Relaxed point defects in Co13Ir2 (P-1)

Each is one defect in a periodic cell, named by the atoms that it adds and removes. Nearby atoms may have rearranged, and its site needn't be the most stable one. Unless it was free, the lattice is the bulk crystal's, which may come from another functional.

One interstitial Se atom (Co65Ir10Se, net moment 129.6 μB), relaxed in r2SCAN with the lattice free:
76
Lattice="5.8502 -3.645 7.0055 6.6745 -2.0089 -7.0173 2.8882 7.6974 6.9802" pbc="T T T"
Co 5.928 -1.308 -4.786
Ir 8.215 -2.179 -3.805
Ir 7.361 0.253 -3.29
Co 5.17 -0.649 -2.314
Co 9.6 -0.637 -2.326
Co 8.848 1.766 -1.894
Co 7.383 -1.509 -1.37
Co 6.612 0.886 -0.936
Co 9.591 -2.348 -0.474
Co 4.425 0.026 -0.018
Co 8.713 0.004 0.011
Co 8.117 2.405 0.334
Co 7.383 -3.194 0.44
Co 11.779 -3.244 0.419
Co 3.675 2.399 0.434
Co 7.401 4.829 0.818
Co 6.567 -0.873 0.876
Co 2.204 -0.809 0.884
Co 11.036 -0.922 0.951
Co 9.582 -4.094 1.326
Co 1.459 1.568 1.327
Co 5.873 1.563 1.32
Co 10.2 1.6 1.384
Co 5.128 3.946 1.745
Co 9.565 3.98 1.748
Co 4.367 -1.673 1.795
Co 8.78 -1.691 1.791
Co 12.397 0.7 2.238
Co 3.703 0.75 2.264
Co 8.04 0.673 2.257
Co 7.371 3.06 2.483
Co 6.594 -2.575 2.723
Co 11.018 -2.592 2.747
Co 2.92 3.061 2.732
Co 11.688 3.122 2.811
Ir 5.865 -0.199 3.242
Ir 6.652 5.449 3.164
Ir 10.247 -0.186 3.258
Ir 8.787 -3.424 3.682
Ir 5.15 2.285 3.75
Ir 9.478 2.289 3.765
Co 4.212 4.784 3.901
Co 8.973 4.828 4.116
Co 8.061 -1.084 4.222
Co 12.447 -1.025 4.228
Co 3.656 -1.004 4.266
Co 7.373 1.133 4.732
Co 11.736 1.387 4.695
Co 7.426 3.38 4.766
Co 5.883 -1.9 5.17
Co 10.28 -1.916 5.173
Co 11.056 3.808 5.178
Se 5.583 4.141 5.523
Co 5.13 0.472 5.648
Co 13.949 0.513 5.576
Co 5.842 6.39 5.617
Co 9.561 0.454 5.665
Co 13.233 2.949 6.045
Co 8.049 -2.722 6.086
Co 4.133 2.644 6.284
Co 9.013 2.833 6.255
Co 11.766 -0.375 6.511
Co 8.057 5.304 6.481
Co 3.583 5.358 6.51
Co 7.331 -0.381 6.564
Co 5.866 -3.629 6.97
Co 6.597 2.03 6.989
Co 11.103 2.022 6.976
Co 5.787 4.511 7.723
Co 8.774 1.123 7.903
Co 8.021 3.626 8.318
Co 6.521 0.293 8.782
Co 10.224 2.748 9.162
Ir 7.911 1.86 10.178
Ir 7.237 4.319 10.69
Co 9.457 3.429 11.651
